Relaxed structures: Immm V3B4(001) on Fm-3m CdF2(110)

9 cells of V3B4(001) on 4 of CdF2(110), with [3-10] along [1-1-1]; the film is strained by +2.8% and −1.3% in the plane and −0.2% along its normal. The learned potential PET-MAD placed the film on the substrate, for up to three pairs of terminations. DFT then relaxed up to 6 Å on each side of the interface, with the rest of the substrate held and the rest of the film rigid, and the same atoms of each slab alone.

The interface (72 B, 40 Cd, 80 F and 54 V atoms), relaxed in r2SCAN+rVV10:
246
Lattice="7.6063 5.3784 0 -7.6063 5.3784 0 0 0 44.8" pbc="T T F"
F 0.003 1.417 7.136
F -3.805 3.964 7.13
F -0.002 3.964 7.13
F 3.801 3.964 7.13
F -3.8 6.795 7.136
F 0.003 6.795 7.136
F 3.806 6.795 7.136
F -0.002 9.342 7.13
Cd -1.9 2.69 7.327
Cd 1.903 2.69 7.327
Cd -1.9 8.069 7.327
Cd 1.903 8.069 7.327
Cd -3.804 5.378 8.977
Cd -0.001 5.378 8.977
Cd 3.802 5.378 8.977
Cd 7.605 5.378 8.977
F -5.707 4.059 9.112
F -1.903 4.059 9.112
F 1.9 4.058 9.112
F 5.703 4.059 9.112
F -5.705 6.697 9.109
F -1.901 6.697 9.109
F 1.902 6.697 9.109
F 5.705 6.697 9.109
F -0.001 1.342 10.957
Cd -1.903 2.689 10.993
Cd 1.901 2.689 10.993
F -3.805 4.034 10.957
F -0.002 4.034 10.957
F 3.801 4.033 10.957
F -3.804 6.721 10.957
F -0.001 6.721 10.957
F 3.802 6.721 10.957
Cd -1.903 8.067 10.993
Cd 1.9 8.067 10.993
F -0.002 9.412 10.957
Cd 0 0 12.858
F -1.902 1.345 12.858
F 1.902 1.345 12.858
F -5.705 4.034 12.858
F -1.902 4.034 12.858
F 1.902 4.034 12.858
F 5.705 4.034 12.858
Cd -3.803 5.378 12.858
Cd 0 5.378 12.858
Cd 3.803 5.378 12.858
F -1.902 6.723 12.858
F 1.902 6.723 12.858
F 0 1.345 14.76
Cd -1.902 2.689 14.76
Cd 1.902 2.689 14.76
F -3.803 4.034 14.76
F 0 4.034 14.76
F 3.803 4.034 14.76
F -3.803 6.723 14.76
F 0 6.723 14.76
F 3.803 6.723 14.76
Cd -1.902 8.068 14.76
Cd 1.902 8.068 14.76
F 0 9.412 14.76
Cd 0 0 16.661
F -1.902 1.345 16.661
F 1.902 1.345 16.661
F -5.705 4.034 16.661
F -1.902 4.034 16.661
F 1.902 4.034 16.661
F 5.705 4.034 16.661
Cd -3.803 5.378 16.661
Cd 0 5.378 16.661
Cd 3.803 5.378 16.661
F -1.902 6.723 16.661
F 1.902 6.723 16.661
F 0 1.345 18.563
Cd -1.902 2.689 18.563
Cd 1.902 2.689 18.563
F -3.803 4.034 18.563
F 0 4.034 18.563
F 3.803 4.034 18.563
F -3.803 6.723 18.563
F 0 6.723 18.563
F 3.803 6.723 18.563
Cd -1.902 8.068 18.563
Cd 1.902 8.068 18.563
F 0 9.412 18.563
Cd -3.778 5.378 20.442
Cd -0.019 5.375 20.44
Cd 3.826 5.378 20.434
Cd 7.568 5.375 20.436
F -1.897 1.363 20.486
F -1.901 4.02 20.506
F 1.897 4.026 20.46
F -5.674 6.71 20.491
F -1.889 6.734 20.487
F 1.892 6.709 20.475
F -1.913 9.39 20.486
F 1.852 9.415 20.458
F 0.004 1.429 22.296
Cd 1.954 2.669 22.338
F -3.873 3.954 22.265
F 3.766 3.999 22.32
F 0.014 4.072 22.341
F 3.832 6.705 22.331
Cd 1.85 8.061 22.314
F -3.715 6.622 22.422
F 0.003 6.77 22.393
F -0.074 9.436 22.388
Cd -1.91 2.73 22.505
Cd -1.922 8.038 22.462
Cd 0.531 5.333 24.144
Cd 3.404 5.418 24.142
Cd -7.224 5.59 24.102
Cd -4.391 5.082 24.154
F -2.208 4.21 24.385
F 5.74 6.337 24.415
F 2.682 2.162 24.511
F 0.112 2.816 24.546
F 5.06 3.628 24.519
F 3.272 7.983 24.502
F -1.441 6.508 24.721
F 0.338 8.375 24.817
V -2.247 5.01 26.247
V 4.481 3.74 26.344
V -4.841 6.783 26.342
V -0.547 7.363 26.309
V 1.057 9.655 26.342
V 0.255 3.151 26.382
V 6.159 6.157 26.359
V 3.601 7.922 26.375
V 1.946 5.523 26.461
B 0.665 1.051 27.015
B -1.876 2.87 27.028
B -4.388 4.656 26.973
B -0.164 5.24 27.017
B 4.061 5.84 27.014
B -2.739 7.055 27.039
B -1.045 9.457 27.047
B 2.359 3.466 27.053
B 1.561 7.592 27.076
B 1.523 2.246 27.917
B -1.043 4.072 27.901
B 3.222 4.65 27.941
B -3.556 5.835 27.894
B 0.659 6.438 27.936
B 4.911 7.03 27.916
B -1.861 8.234 27.906
B 2.37 8.847 27.908
B -0.163 10.623 27.915
V -0.592 1.968 28.805
V -3.134 3.757 28.792
V 1.084 4.355 28.827
V 5.329 4.948 28.817
V -5.659 5.541 28.81
V -1.449 6.148 28.81
V 2.799 6.735 28.826
V -3.975 7.931 28.806
V 0.247 8.539 28.816
B 1.519 2.256 29.661
B -1.027 4.06 29.654
B 3.214 4.649 29.671
B -3.552 5.842 29.65
B 0.665 6.445 29.668
B 4.902 7.039 29.661
B -1.86 8.234 29.658
B 2.365 8.837 29.656
B -0.17 10.625 29.66
B 0.675 1.063 30.598
B -1.864 2.86 30.596
B 2.363 3.453 30.602
B -4.398 4.65 30.596
B -0.178 5.248 30.601
B 4.058 5.845 30.605
B -2.708 7.038 30.594
B 1.519 7.64 30.599
B -1.017 9.43 30.598
V 0.251 3.156 31.246
V 4.476 3.753 31.246
V -2.285 4.949 31.246
V 1.941 5.546 31.246
V 6.167 6.144 31.246
V -4.82 6.742 31.246
V -0.595 7.339 31.246
V 3.631 7.937 31.246
V 1.096 9.73 31.246
V 0.672 1.064 32.9
V -1.863 2.857 32.9
V 2.362 3.454 32.9
V -4.399 4.65 32.9
V -0.173 5.247 32.9
V 4.053 5.845 32.9
V -2.709 7.04 32.9
V 1.517 7.638 32.9
V -1.018 9.43 32.9
B 0.25 3.155 33.549
B 4.476 3.753 33.549
B -2.286 4.948 33.549
B 1.94 5.545 33.549
B 6.166 6.143 33.549
B -4.821 6.741 33.549
B -0.595 7.338 33.549
B 3.63 7.936 33.549
B 1.095 9.729 33.549
B -0.596 1.96 34.485
B -3.131 3.752 34.485
B 1.094 4.35 34.485
B 5.32 4.948 34.485
B -5.667 5.545 34.485
B -1.441 6.143 34.485
B 2.785 6.74 34.485
B -3.977 7.936 34.485
B 0.249 8.533 34.485
V 1.518 2.259 35.315
V -1.017 4.051 35.315
V 3.209 4.649 35.315
V -3.553 5.844 35.315
V 0.673 6.442 35.315
V 4.899 7.039 35.315
V -1.862 8.235 35.315
V 2.364 8.832 35.315
V -0.172 10.625 35.315
B -0.595 1.96 36.209
B -3.131 3.753 36.209
B 1.095 4.351 36.209
B 5.321 4.948 36.209
B -5.666 5.546 36.209
B -1.44 6.144 36.209
B 2.786 6.741 36.209
B -3.976 7.936 36.209
B 0.25 8.534 36.209
B 0.25 3.156 37.188
B 4.476 3.753 37.188
B -2.285 4.949 37.188
B 1.941 5.546 37.188
B 6.166 6.144 37.188
B -4.82 6.741 37.188
B -0.595 7.339 37.188
B 3.631 7.936 37.188
B 1.096 9.729 37.188
V 0.672 1.065 37.675
V -1.863 2.858 37.675
V 2.362 3.456 37.675
V -4.399 4.651 37.675
V -0.173 5.249 37.675
V 4.053 5.846 37.675
V -2.708 7.041 37.675
V 1.517 7.639 37.675
V -1.018 9.432 37.675

The strained slab of Immm V3B4(001) alone (72 B and 54 V atoms), relaxed in r2SCAN+rVV10:
126
Lattice="7.6063 5.3784 0 -7.6063 5.3784 0 0 0 25.6" pbc="T T F"
V 0.239 3.157 7.155
V 4.465 3.755 7.155
V -2.296 4.95 7.155
V 1.929 5.548 7.155
V 6.155 6.145 7.155
V -4.832 6.743 7.155
V -0.606 7.34 7.155
V 3.619 7.938 7.155
V 1.084 9.731 7.155
B 0.661 1.065 7.702
B -1.874 2.858 7.702
B 2.352 3.456 7.702
B -4.409 4.651 7.702
B -0.184 5.249 7.702
B 4.042 5.846 7.702
B -2.719 7.042 7.702
B 1.507 7.639 7.702
B -1.029 9.432 7.702
B 1.507 2.261 8.637
B -1.029 4.053 8.637
B 3.197 4.651 8.637
B 7.423 5.249 8.637
B -3.564 5.846 8.637
B 0.661 6.444 8.637
B 4.887 7.042 8.637
B -1.874 8.237 8.637
B 2.352 8.834 8.637
V -0.606 1.962 9.537
V 3.619 2.559 9.537
V -3.142 3.755 9.537
V 1.084 4.352 9.537
V 5.31 4.95 9.537
V -5.677 5.548 9.537
V -1.451 6.145 9.537
V 2.774 6.743 9.537
V 0.239 8.536 9.537
B 1.507 2.261 10.382
B -1.029 4.053 10.382
B 3.197 4.651 10.382
B 7.423 5.249 10.382
B -3.564 5.846 10.382
B 0.661 6.444 10.382
B 4.887 7.041 10.382
B -1.874 8.237 10.382
B 2.352 8.834 10.382
B 0.661 1.065 11.32
B -1.874 2.858 11.32
B 2.352 3.456 11.32
B -4.409 4.651 11.32
B -0.184 5.249 11.32
B 4.042 5.846 11.32
B -2.719 7.041 11.32
B 1.507 7.639 11.32
B -1.029 9.432 11.32
V 0.239 3.157 11.97
V 4.465 3.755 11.97
V -2.296 4.95 11.97
V 1.929 5.548 11.97
V 6.155 6.145 11.97
V -4.832 6.743 11.97
V -0.606 7.34 11.97
V 3.62 7.938 11.97
V 1.084 9.731 11.97
V 0.66 1.065 13.624
V -1.875 2.858 13.624
V 2.351 3.456 13.624
V -4.411 4.651 13.624
V -0.185 5.248 13.624
V 4.041 5.846 13.624
V -2.72 7.041 13.624
V 1.506 7.639 13.624
V -1.03 9.432 13.624
B 0.238 3.156 14.273
B 4.464 3.754 14.273
B -2.297 4.949 14.273
B 1.929 5.547 14.273
B 6.154 6.144 14.273
B -4.832 6.742 14.273
B -0.607 7.339 14.273
B 3.619 7.937 14.273
B 1.083 9.73 14.273
B -0.607 1.961 15.209
B 3.618 2.558 15.209
B -3.143 3.754 15.209
B 1.083 4.351 15.209
B 5.309 4.949 15.209
B -5.678 5.546 15.209
B -1.453 6.144 15.209
B 2.773 6.742 15.209
B 0.238 8.534 15.209
V 1.507 2.26 16.039
V -1.029 4.053 16.039
V 3.197 4.65 16.039
V 7.423 5.248 16.039
V -3.564 5.845 16.039
V 0.662 6.443 16.039
V 4.887 7.041 16.039
V -1.874 8.236 16.039
V 2.352 8.833 16.039
B -0.607 1.962 16.933
B 3.619 2.559 16.933
B -3.142 3.754 16.933
B 1.084 4.352 16.933
B 5.309 4.95 16.933
B -5.678 5.547 16.933
B -1.452 6.145 16.933
B 2.774 6.742 16.933
B 0.238 8.535 16.933
B 0.239 3.157 17.911
B 4.465 3.755 17.911
B -2.297 4.95 17.911
B 1.929 5.547 17.911
B 6.155 6.145 17.911
B -4.832 6.742 17.911
B -0.606 7.34 17.911
B 3.62 7.938 17.911
B 1.084 9.73 17.911
V 0.661 1.067 18.399
V -1.875 2.86 18.399
V 2.351 3.457 18.399
V -4.41 4.652 18.399
V -0.185 5.25 18.399
V 4.041 5.848 18.399
V -2.72 7.043 18.399
V 1.506 7.64 18.399
V -1.03 9.433 18.399
